Relaxed structures: ZrCuAl

In ZrCuAl, every Zr atom was replaced by Nb, Ta or W. Each began in the structure of ZrCuAl, and the atoms and the lattice relaxed within its symmetry.

ZrCuAl (Imma), spin-polarized, relaxed in r2SCAN+rVV10:
{"group": "Imma", "cell": {"a": 5.147, "b": 5.23, "c": 7.184}, "sites": [["Al", "4a", 0, 0, 0], ["Cu", "4d", 0.25, 0.25, 0.75], ["Zr", "4e", 0, 0.25, 0.3754]]}

ZrCuAl (Imma), spin-polarized, relaxed in HISS:
{"group": "Imma", "cell": {"a": 5.181, "b": 5.258, "c": 7.212}, "sites": [["Al", "4a", 0, 0, 0], ["Cu", "4d", 0.25, 0.25, 0.75], ["Zr", "4e", 0, 0.25, 0.3743]]}

ZrCuAl (Imma), spin-polarized, relaxed in HSE06:
{"group": "Imma", "cell": {"a": 5.177, "b": 5.269, "c": 7.219}, "sites": [["Al", "4a", 0, 0, 0], ["Cu", "4d", 0.25, 0.25, 0.75], ["Zr", "4e", 0, 0.25, 0.3741]]}

NbCuAl (Imma), relaxed in r2SCAN+rVV10:
{"group": "Imma", "cell": {"a": 4.914, "b": 5.068, "c": 6.939}, "sites": [["Al", "4a", 0, 0, 0], ["Cu", "4d", 0.25, 0.25, 0.75], ["Nb", "4e", 0, 0.25, 0.3726]]}

NbCuAl (Imma), relaxed in HSE06:
{"group": "Imma", "cell": {"a": 4.917, "b": 5.104, "c": 6.963}, "sites": [["Al", "4a", 0, 0, 0], ["Cu", "4d", 0.25, 0.25, 0.75], ["Nb", "4e", 0, 0.25, 0.3712]]}

TaCuAl (Imma), relaxed in PBEsol:
{"group": "Imma", "cell": {"a": 4.894, "b": 5.031, "c": 6.897}, "sites": [["Al", "4a", 0, 0, 0], ["Cu", "4d", 0.25, 0.25, 0.75], ["Ta", "4e", 0, 0.25, 0.3728]]}

TaCuAl (Imma), relaxed in r2SCAN+rVV10:
{"group": "Imma", "cell": {"a": 4.903, "b": 5.033, "c": 6.908}, "sites": [["Al", "4a", 0, 0, 0], ["Cu", "4d", 0.25, 0.25, 0.75], ["Ta", "4e", 0, 0.25, 0.3732]]}

TaCuAl (Imma), relaxed in HISS:
{"group": "Imma", "cell": {"a": 4.911, "b": 5.062, "c": 6.931}, "sites": [["Al", "4a", 0, 0, 0], ["Cu", "4d", 0.25, 0.25, 0.75], ["Ta", "4e", 0, 0.25, 0.3724]]}

TaCuAl (Imma), relaxed in HSE06:
{"group": "Imma", "cell": {"a": 4.92, "b": 5.074, "c": 6.946}, "sites": [["Al", "4a", 0, 0, 0], ["Cu", "4d", 0.25, 0.25, 0.75], ["Ta", "4e", 0, 0.25, 0.3724]]}

WCuAl (Imma), relaxed in r2SCAN+rVV10:
{"group": "Imma", "cell": {"a": 4.766, "b": 4.942, "c": 6.745}, "sites": [["Al", "4a", 0, 0, 0], ["Cu", "4d", 0.25, 0.25, 0.75], ["W", "4e", 0, 0.25, 0.3716]]}

WCuAl (Imma), relaxed in HSE06:
{"group": "Imma", "cell": {"a": 4.778, "b": 4.962, "c": 6.765}, "sites": [["Al", "4a", 0, 0, 0], ["Cu", "4d", 0.25, 0.25, 0.75], ["W", "4e", 0, 0.25, 0.3707]]}

NbCuAl (Imma), held on the lattice of ZrCuAl, relaxed in r2SCAN:
{"group": "Imma", "cell": {"a": 5.16, "b": 5.245, "c": 7.202}, "sites": [["Al", "4a", 0, 0, 0], ["Cu", "4d", 0.25, 0.25, 0.75], ["Nb", "4e", 0, 0.25, 0.3721]]}

NbCuAl (Imma), held on the lattice of ZrCuAl, relaxed in PBEsol:
{"group": "Imma", "cell": {"a": 5.095, "b": 5.215, "c": 7.164}, "sites": [["Al", "4a", 0, 0, 0], ["Cu", "4d", 0.25, 0.25, 0.75], ["Nb", "4e", 0, 0.25, 0.3714]]}

NbCuAl (Imma), held on the lattice of ZrCuAl, relaxed in r2SCAN+rVV10:
{"group": "Imma", "cell": {"a": 5.146, "b": 5.23, "c": 7.184}, "sites": [["Al", "4a", 0, 0, 0], ["Cu", "4d", 0.25, 0.25, 0.75], ["Nb", "4e", 0, 0.25, 0.3723]]}

NbCuAl (Imma), held on the lattice of ZrCuAl, relaxed in HSE06:
{"group": "Imma", "cell": {"a": 5.179, "b": 5.27, "c": 7.218}, "sites": [["Al", "4a", 0, 0, 0], ["Cu", "4d", 0.25, 0.25, 0.75], ["Nb", "4e", 0, 0.25, 0.37]]}
